Relaxed structures from a DFT study of benzotriazole adsorbed on β-Si3N4(0001) with 6.0 NH2 and 6.0 NH per nm²

They can include metastable forms and reference structures, such as a clean host or a free molecule. Learned potentials proposed many of the starting structures, and made any amorphous part.

A slab (C6H50N72Si45), relaxed in r2SCAN+rVV10 with the first 60 atoms held:
173
Lattice="13.1581 0 0 -6.5791 11.3953 0 0 0 30" pbc="T T F"
H 10.907 0.976 5
H 6.859 1.361 5
H 1.971 1.461 5
H 4.328 4.775 5
H 0.28 5.159 5
H 8.55 5.26 5
H -2.251 8.573 5
H 6.859 8.957 5
H 1.971 9.058 5
H 4.546 1.866 5.36
H -0.657 2.727 5.36
H 9.268 3.005 5.359
H -2.033 5.664 5.36
H 5.922 6.525 5.36
H 2.689 6.803 5.359
H 4.546 9.463 5.36
H -0.657 10.323 5.36
H -3.89 10.602 5.359
N 8.772 0 6.197
Si 10.487 0.212 6.197
Si 7.731 1.379 6.197
Si 1.52 2.207 6.197
N -0.203 2.392 6.197
N 4.609 2.426 6.197
N 8.752 2.779 6.197
N 2.193 3.798 6.197
Si 3.908 4.011 6.197
Si 1.152 5.177 6.197
Si 8.099 6.006 6.197
N -1.97 6.225 6.197
N 6.376 6.191 6.197
N 2.173 6.577 6.197
N -4.386 7.597 6.197
Si -2.672 7.809 6.197
Si 7.731 8.975 6.197
Si 1.52 9.804 6.197
N -0.203 9.989 6.197
N 4.609 10.023 6.197
N -4.406 10.375 6.197
N 4.386 0 7.649
N 10.985 1.02 7.649
N 1.97 1.372 7.649
N 6.782 1.406 7.649
Si 5.059 1.591 7.649
Si -1.152 2.42 7.649
Si 9.251 3.586 7.649
N -2.193 3.799 7.649
N 4.406 4.818 7.649
N 0.203 5.205 7.649
N 8.549 5.171 7.649
Si -1.52 5.389 7.649
Si 5.427 6.218 7.649
Si 2.672 7.384 7.649
N 4.386 7.597 7.649
N -2.173 8.617 7.649
N 1.97 8.969 7.649
N 6.782 9.003 7.649
Si 5.059 9.188 7.649
Si -1.152 10.017 7.649
Si -3.908 11.183 7.649
N 8.772 0.001 9.132
Si 10.494 0.2 9.104
Si 7.737 1.39 9.102
Si 1.506 2.208 9.101
N -0.218 2.39 9.095
N 4.616 2.412 9.096
N 8.757 2.793 9.095
N 2.194 3.798 9.131
Si 3.915 3.999 9.103
Si 1.16 5.189 9.102
Si 8.084 6.006 9.102
N -1.961 6.212 9.093
N 6.359 6.189 9.095
N 2.182 6.59 9.095
N 8.771 7.596 9.129
Si -2.666 7.796 9.1
Si 7.737 8.986 9.103
Si 1.508 9.805 9.104
N -0.218 9.991 9.095
N 4.617 10.009 9.096
N -4.399 10.389 9.095
N 10.992 1.001 10.558
N 1.952 1.376 10.557
N 6.791 1.421 10.561
Si 5.069 1.585 10.556
Si -1.164 2.408 10.555
Si 9.25 3.605 10.553
N -2.191 3.799 10.642
N 4.416 4.795 10.56
N 0.218 5.216 10.556
N 8.531 5.175 10.556
Si -1.501 5.385 10.553
Si 5.418 6.205 10.559
Si 2.668 7.401 10.556
N 4.388 7.595 10.649
N -2.17 8.599 10.552
N 1.954 8.975 10.557
N 6.795 9.019 10.559
Si 5.075 9.184 10.56
Si -1.164 10.002 10.554
Si -3.915 11.196 10.557
N -2.195 11.393 10.652
N -0.162 2.424 11.939
N 4.556 2.443 11.946
N 8.768 2.723 11.935
N -2.013 6.248 11.932
N 6.425 6.217 11.94
N 2.179 6.519 11.934
N -0.15 10.016 11.928
N 4.561 10.047 11.943
N -4.405 10.324 11.943
Si 10.479 0.225 12.024
Si 7.737 1.362 12.007
Si 1.531 2.214 12.014
Si 3.896 4.025 12.024
Si 1.144 5.163 12.021
Si 8.121 6.01 12.021
Si -2.678 7.818 12.015
Si 7.723 8.96 12.024
Si 1.545 9.8 12.03
N 8.772 0.001 12.178
N 2.193 3.797 12.183
N -4.383 7.6 12.178
H 4.114 1.815 12.617
H 9.534 2.666 12.606
H -0.499 3.107 12.618
H -2.422 5.618 12.622
H 2.928 6.487 12.624
H 6.087 6.895 12.623
H 4.136 9.419 12.627
H -3.648 10.28 12.624
H -0.55 10.583 12.667
N 10.905 1.127 13.435
N 2.072 1.37 13.432
H 6.095 2.188 13.419
N 4.341 4.92 13.429
N 0.145 5.093 13.429
N 8.691 5.183 13.425
N -2.225 8.707 13.421
N 6.731 8.884 13.434
N 2.105 8.975 13.431
H 1.712 0.428 13.525
N 6.77 1.428 13.48
H 1.802 8.018 13.542
H 11.883 1.343 13.57
H 8.398 4.228 13.566
H 5.314 5.148 13.567
H -0.516 5.844 13.564
H -1.239 8.816 13.611
H 6.047 9.613 13.577
H 7.414 1.636 14.241
H 10.486 0.774 14.285
H 1.911 1.903 14.277
H 3.893 4.635 14.288
H 0.649 4.898 14.284
H 8.661 5.718 14.281
H -2.725 8.452 14.262
H 7.224 8.66 14.287
H 1.95 9.491 14.292
H 6.048 0.202 14.683
H 3.09 0.023 15.317
N -0.641 10.889 15.434
N 0.469 10.234 15.842
C -1.737 10.369 16.039
C -3.104 10.639 15.961
N 0.145 9.311 16.689
C -3.93 9.835 16.723
H -5 10.003 16.699
C -1.218 9.343 16.85
C -3.422 8.799 17.538
C -2.068 8.54 17.617
H -4.118 8.202 18.114
H -1.671 7.749 18.239

A slab (C6H50N72Si45), relaxed in r2SCAN+rVV10 with the first 60 atoms held:
173
Lattice="13.1581 0 0 -6.5791 11.3953 0 0 0 30" pbc="T T F"
H 10.907 0.976 5
H 6.859 1.361 5
H 1.971 1.461 5
H 4.328 4.775 5
H 0.28 5.159 5
H 8.55 5.26 5
H -2.251 8.573 5
H 6.859 8.957 5
H 1.971 9.058 5
H 4.546 1.866 5.36
H -0.657 2.727 5.36
H 9.268 3.005 5.359
H -2.033 5.664 5.36
H 5.922 6.525 5.36
H 2.689 6.803 5.359
H 4.546 9.463 5.36
H -0.657 10.323 5.36
H -3.89 10.602 5.359
N 8.772 0 6.197
Si 10.487 0.212 6.197
Si 7.731 1.379 6.197
Si 1.52 2.207 6.197
N -0.203 2.392 6.197
N 4.609 2.426 6.197
N 8.752 2.779 6.197
N 2.193 3.798 6.197
Si 3.908 4.011 6.197
Si 1.152 5.177 6.197
Si 8.099 6.006 6.197
N -1.97 6.225 6.197
N 6.376 6.191 6.197
N 2.173 6.577 6.197
N -4.386 7.597 6.197
Si -2.672 7.809 6.197
Si 7.731 8.975 6.197
Si 1.52 9.804 6.197
N -0.203 9.989 6.197
N 4.609 10.023 6.197
N -4.406 10.375 6.197
N 4.386 0 7.649
N 10.985 1.02 7.649
N 1.97 1.372 7.649
N 6.782 1.406 7.649
Si 5.059 1.591 7.649
Si -1.152 2.42 7.649
Si 9.251 3.586 7.649
N -2.193 3.799 7.649
N 4.406 4.818 7.649
N 0.203 5.205 7.649
N 8.549 5.171 7.649
Si -1.52 5.389 7.649
Si 5.427 6.218 7.649
Si 2.672 7.384 7.649
N 4.386 7.597 7.649
N -2.173 8.617 7.649
N 1.97 8.969 7.649
N 6.782 9.003 7.649
Si 5.059 9.188 7.649
Si -1.152 10.017 7.649
Si -3.908 11.183 7.649
N 8.773 -0.001 9.129
Si 10.493 0.2 9.102
Si 7.739 1.389 9.1
Si 1.506 2.207 9.102
N -0.218 2.389 9.095
N 4.614 2.412 9.095
N 8.759 2.792 9.093
N 2.192 3.797 9.132
Si 3.913 4 9.104
Si 1.159 5.19 9.103
Si 8.084 6.007 9.102
N -1.962 6.213 9.094
N 6.359 6.191 9.094
N 2.181 6.591 9.096
N -4.387 7.598 9.131
Si -2.666 7.797 9.101
Si 7.737 8.988 9.103
Si 1.507 9.804 9.103
N -0.219 9.988 9.095
N 4.618 10.01 9.095
N -4.397 10.389 9.096
N 10.99 1.002 10.556
N 1.952 1.371 10.562
N 6.796 1.419 10.553
Si 5.078 1.588 10.554
Si -1.169 2.41 10.553
Si 9.245 3.605 10.552
N -2.195 3.8 10.64
N 4.407 4.802 10.556
N 0.216 5.221 10.558
N 8.531 5.177 10.555
Si -1.503 5.384 10.554
Si 5.413 6.207 10.556
Si 2.667 7.4 10.56
N 4.386 7.599 10.648
N -2.168 8.599 10.556
N 1.949 8.972 10.559
N 6.797 9.025 10.56
Si 5.075 9.186 10.559
Si -1.16 10.004 10.557
Si -3.907 11.195 10.556
N 4.389 0 10.652
N -0.165 2.437 11.934
N 4.558 2.459 11.929
N 8.754 2.73 11.931
N -2.02 6.242 11.938
N 6.423 6.225 11.933
N 2.176 6.525 11.943
N -0.16 10.014 11.943
N 4.561 10.052 11.94
N -4.393 10.319 11.946
Si 10.471 0.229 12.021
Si 7.727 1.369 12.016
Si 1.528 2.222 12.008
Si 3.898 4.036 12.03
Si 1.144 5.165 12.023
Si 8.114 6.006 12.02
Si -2.683 7.814 12.012
Si 7.724 8.958 12.024
Si 1.536 9.805 12.024
N 8.767 0.001 12.177
N 2.191 3.798 12.179
N -4.386 7.596 12.181
H 9.504 2.692 12.621
H -0.499 3.13 12.604
H -2.443 5.61 12.616
H 2.933 6.469 12.626
H 6.076 6.889 12.623
H 4.142 9.42 12.623
H -3.626 10.247 12.615
H -0.502 10.69 12.626
H 4.281 1.831 12.673
H 1.643 0.377 13.401
N 10.902 1.137 13.424
N 6.732 1.319 13.423
N 4.333 4.936 13.429
N 0.149 5.084 13.434
N 8.674 5.176 13.429
N -2.224 8.7 13.432
N 6.726 8.896 13.428
N 2.098 8.984 13.434
N 1.943 1.348 13.481
H 5.314 5.151 13.537
H -1.229 8.863 13.528
H 11.876 1.361 13.564
H 6.152 2.123 13.618
H 8.353 4.228 13.565
H -0.527 5.822 13.568
H 1.81 8.027 13.576
H 6.042 9.625 13.566
H 1.407 1.779 14.233
H 10.455 0.843 14.281
H 7.202 1.006 14.262
H 3.968 4.542 14.29
H 0.665 4.9 14.285
H 8.588 5.71 14.283
H -2.604 8.287 14.275
H 7.197 8.652 14.288
H 2.04 9.523 14.287
H 3.338 1.373 14.685
H -1.702 10.24 15.295
N 4.03 1.611 15.424
N 4.111 2.902 15.818
C -1.165 10.947 15.914
C 5.022 0.888 15.997
N 5.111 3.051 16.626
H 0.309 9.568 16.599
C -0.038 10.595 16.631
C 5.721 1.83 16.773
C 7.256 0.137 17.409
C 6.859 1.456 17.495
H 1.552 11.199 17.953
H 7.4 2.18 18.09

A slab (C6H50N72Si45), relaxed in r2SCAN+rVV10 with the first 60 atoms held:
173
Lattice="13.1581 0 0 -6.5791 11.3953 0 0 0 30" pbc="T T F"
H 10.907 0.976 5
H 6.859 1.361 5
H 1.971 1.461 5
H 4.328 4.775 5
H 0.28 5.159 5
H 8.55 5.26 5
H -2.251 8.573 5
H 6.859 8.957 5
H 1.971 9.058 5
H 4.546 1.866 5.36
H -0.657 2.727 5.36
H 9.268 3.005 5.359
H -2.033 5.664 5.36
H 5.922 6.525 5.36
H 2.689 6.803 5.359
H 4.546 9.463 5.36
H -0.657 10.323 5.36
H -3.89 10.602 5.359
N 8.772 0 6.197
Si 10.487 0.212 6.197
Si 7.731 1.379 6.197
Si 1.52 2.207 6.197
N -0.203 2.392 6.197
N 4.609 2.426 6.197
N 8.752 2.779 6.197
N 2.193 3.798 6.197
Si 3.908 4.011 6.197
Si 1.152 5.177 6.197
Si 8.099 6.006 6.197
N -1.97 6.225 6.197
N 6.376 6.191 6.197
N 2.173 6.577 6.197
N -4.386 7.597 6.197
Si -2.672 7.809 6.197
Si 7.731 8.975 6.197
Si 1.52 9.804 6.197
N -0.203 9.989 6.197
N 4.609 10.023 6.197
N -4.406 10.375 6.197
N 4.386 0 7.649
N 10.985 1.02 7.649
N 1.97 1.372 7.649
N 6.782 1.406 7.649
Si 5.059 1.591 7.649
Si -1.152 2.42 7.649
Si 9.251 3.586 7.649
N -2.193 3.799 7.649
N 4.406 4.818 7.649
N 0.203 5.205 7.649
N 8.549 5.171 7.649
Si -1.52 5.389 7.649
Si 5.427 6.218 7.649
Si 2.672 7.384 7.649
N 4.386 7.597 7.649
N -2.173 8.617 7.649
N 1.97 8.969 7.649
N 6.782 9.003 7.649
Si 5.059 9.188 7.649
Si -1.152 10.017 7.649
Si -3.908 11.183 7.649
N 8.772 0 9.129
Si 10.492 0.201 9.103
Si 7.738 1.391 9.102
Si 1.505 2.207 9.1
N -0.219 2.389 9.097
N 4.615 2.413 9.094
N 8.761 2.792 9.093
N 2.192 3.797 9.133
Si 3.913 3.999 9.102
Si 1.158 5.19 9.102
Si 8.085 6.007 9.102
N -1.962 6.211 9.094
N 6.36 6.191 9.095
N 2.18 6.591 9.095
N -4.388 7.598 9.129
Si -2.667 7.797 9.101
Si 7.736 8.987 9.102
Si 1.506 9.806 9.103
N -0.22 9.989 9.096
N 4.617 10.011 9.095
N -4.399 10.39 9.097
N 10.989 1.001 10.559
N 1.954 1.375 10.559
N 6.796 1.421 10.554
Si 5.08 1.587 10.553
Si -1.166 2.405 10.559
Si 9.245 3.601 10.555
N -2.193 3.796 10.648
N 4.406 4.807 10.554
N 0.215 5.218 10.557
N 8.533 5.176 10.554
Si -1.506 5.383 10.554
Si 5.416 6.21 10.556
Si 2.666 7.404 10.556
N 4.385 7.6 10.649
N -2.172 8.599 10.555
N 1.95 8.975 10.558
N 6.793 9.022 10.556
Si 5.072 9.188 10.558
Si -1.164 10.002 10.557
Si -3.91 11.194 10.558
N 4.386 0 10.656
N -0.156 2.423 11.943
N 4.551 2.465 11.921
N 8.745 2.73 11.933
N -2.017 6.246 11.936
N 6.421 6.214 11.937
N 2.173 6.528 11.939
N -0.164 10.008 11.941
N 4.554 10.052 11.94
N -4.405 10.323 11.949
Si 10.464 0.229 12.023
Si 7.717 1.368 12.029
Si 1.54 2.225 12.004
Si 3.894 4.038 12.018
Si 1.139 5.171 12.022
Si 8.116 6.005 12.019
Si -2.681 7.818 12.017
Si 7.719 8.954 12.019
Si 1.532 9.804 12.024
N 8.761 0 12.182
N 2.19 3.807 12.188
N -4.387 7.596 12.174
H 4.205 1.834 12.635
H 9.487 2.702 12.63
H -0.493 3.112 12.615
H -2.436 5.614 12.619
H 2.922 6.495 12.628
H 6.084 6.891 12.621
H 4.133 9.419 12.62
H -3.628 10.232 12.607
H -0.522 10.661 12.636
H 1.682 0.411 13.432
N 10.9 1.134 13.427
N 6.723 1.34 13.42
N 2.051 1.36 13.45
N 4.337 4.926 13.431
N 0.141 5.097 13.432
N 8.679 5.182 13.43
N -2.252 8.711 13.429
N 6.712 8.873 13.418
N 2.09 8.978 13.436
H 6.027 9.603 13.546
H 11.873 1.354 13.575
H 6.083 2.092 13.61
H 8.357 4.238 13.588
H 5.315 5.135 13.57
H -0.532 5.84 13.559
H 1.762 8.031 13.568
H -1.276 8.904 13.6
H 6.964 0.816 14.245
H 10.432 0.864 14.279
H 1.689 1.849 14.265
H 3.894 4.619 14.284
H 0.65 4.918 14.287
H 8.644 5.732 14.277
H -2.71 8.392 14.272
H 7.206 8.671 14.277
H 1.986 9.513 14.288
H 3.624 0.609 14.591
N -2.69 11.337 15.32
H -5.586 11.023 15.561
N -1.399 11.018 15.563
C -3.518 10.501 15.995
C -4.905 10.372 16.094
N -1.35 10.024 16.388
C -2.637 9.653 16.692
C -5.37 9.353 16.904
H 6.719 9.211 17.009
C -3.125 8.628 17.507
C -4.496 8.49 17.597
H -2.447 7.975 18.04
H 8.242 7.707 18.216

A slab (C6H50N72Si45), relaxed in r2SCAN+rVV10 with the first 60 atoms held:
173
Lattice="13.1581 0 0 -6.5791 11.3953 0 0 0 30" pbc="T T F"
H 10.907 0.976 5
H 6.859 1.361 5
H 1.971 1.461 5
H 4.328 4.775 5
H 0.28 5.159 5
H 8.55 5.26 5
H -2.251 8.573 5
H 6.859 8.957 5
H 1.971 9.058 5
H 4.546 1.866 5.36
H -0.657 2.727 5.36
H 9.268 3.005 5.359
H -2.033 5.664 5.36
H 5.922 6.525 5.36
H 2.689 6.803 5.359
H 4.546 9.463 5.36
H -0.657 10.323 5.36
H -3.89 10.602 5.359
N 8.772 0 6.197
Si 10.487 0.212 6.197
Si 7.731 1.379 6.197
Si 1.52 2.207 6.197
N -0.203 2.392 6.197
N 4.609 2.426 6.197
N 8.752 2.779 6.197
N 2.193 3.798 6.197
Si 3.908 4.011 6.197
Si 1.152 5.177 6.197
Si 8.099 6.006 6.197
N -1.97 6.225 6.197
N 6.376 6.191 6.197
N 2.173 6.577 6.197
N -4.386 7.597 6.197
Si -2.672 7.809 6.197
Si 7.731 8.975 6.197
Si 1.52 9.804 6.197
N -0.203 9.989 6.197
N 4.609 10.023 6.197
N -4.406 10.375 6.197
N 4.386 0 7.649
N 10.985 1.02 7.649
N 1.97 1.372 7.649
N 6.782 1.406 7.649
Si 5.059 1.591 7.649
Si -1.152 2.42 7.649
Si 9.251 3.586 7.649
N -2.193 3.799 7.649
N 4.406 4.818 7.649
N 0.203 5.205 7.649
N 8.549 5.171 7.649
Si -1.52 5.389 7.649
Si 5.427 6.218 7.649
Si 2.672 7.384 7.649
N 4.386 7.597 7.649
N -2.173 8.617 7.649
N 1.97 8.969 7.649
N 6.782 9.003 7.649
Si 5.059 9.188 7.649
Si -1.152 10.017 7.649
Si -3.908 11.183 7.649
Si 10.493 0.199 9.102
Si 7.739 1.389 9.1
Si 1.506 2.209 9.101
N -0.218 2.391 9.092
N 4.617 2.413 9.095
N 8.759 2.792 9.093
N 2.193 3.8 9.129
Si 3.914 4 9.104
Si 1.159 5.189 9.102
Si 8.084 6.006 9.103
N -1.96 6.213 9.095
N 6.359 6.19 9.096
N 2.18 6.591 9.095
N -4.384 7.596 9.132
Si -2.664 7.798 9.102
Si 7.737 8.986 9.104
Si 1.506 9.803 9.103
N -0.22 9.99 9.096
N 4.617 10.009 9.094
N -4.396 10.387 9.096
N 2.192 11.394 9.131
N 10.989 1.001 10.555
N 1.953 1.378 10.553
N 6.795 1.421 10.556
Si 5.075 1.59 10.557
Si -1.165 2.405 10.552
Si 9.248 3.603 10.552
N -2.192 3.796 10.638
N 4.413 4.798 10.559
N 0.217 5.218 10.556
N 8.528 5.173 10.557
Si -1.502 5.38 10.552
Si 5.415 6.207 10.56
Si 2.665 7.399 10.559
N 4.384 7.596 10.648
N -2.163 8.601 10.564
N 1.943 8.97 10.56
N 6.796 9.012 10.556
Si 5.076 9.181 10.556
Si -1.163 10.012 10.557
Si -3.914 11.201 10.554
N 4.385 0.003 10.652
N -0.161 2.417 11.932
N 4.567 2.45 11.944
N 8.765 2.727 11.936
N -2.029 6.233 11.934
N 6.419 6.219 11.943
N 2.173 6.52 11.94
N -0.162 10.032 11.947
N 4.555 10.046 11.932
N -4.409 10.314 11.928
Si 10.48 0.225 12.02
Si 7.735 1.368 12.01
Si 1.531 2.208 12.017
Si 3.899 4.024 12.025
Si 1.146 5.155 12.021
Si 8.112 6.004 12.023
Si -2.69 7.807 12.008
Si 7.714 8.954 12.03
Si 1.538 9.808 12.024
N 8.773 0.002 12.18
N 2.196 3.793 12.178
N 8.772 7.594 12.178
H 4.153 1.817 12.628
H 9.524 2.676 12.615
H -0.504 3.085 12.622
H -2.464 5.597 12.603
H 2.929 6.474 12.623
H 6.089 6.903 12.626
H 4.151 9.414 12.622
H -0.477 10.742 12.61
H -3.733 10.399 12.678
N 10.918 1.125 13.429
N 6.742 1.325 13.432
N 2.07 1.372 13.424
N 4.329 4.922 13.435
N 0.144 5.074 13.424
N 8.68 5.182 13.434
H -1.158 8.866 13.383
N 6.715 8.883 13.427
N 2.091 8.975 13.428
H 6.099 2.101 13.529
N -2.137 8.597 13.484
H 6.035 9.623 13.528
H 1.659 0.472 13.626
H 11.9 1.321 13.565
H 8.379 4.228 13.567
H 5.303 5.151 13.575
H -0.539 5.804 13.562
H 1.801 8.018 13.565
H -2.188 7.898 14.223
H 10.499 0.783 14.283
H 7.293 1.208 14.274
H 2.119 1.936 14.262
H 3.893 4.6 14.288
H 0.621 4.836 14.282
H 8.579 5.721 14.285
H 7.231 8.77 14.294
H 2.065 9.503 14.288
H -2.929 9.719 14.691
H 5.2 0.836 15.222
N -3.46 10.233 15.427
N -4.641 9.729 15.848
C 4.34 1.008 15.855
C 3.324 0.059 15.975
H 4.916 2.96 16.49
C 4.158 2.187 16.551
N -5.215 10.569 16.65
C 2.18 0.273 16.765
C 3.012 2.418 17.343
C 2.014 1.471 17.466
H 2.924 3.36 17.871
H 1.135 1.642 18.073
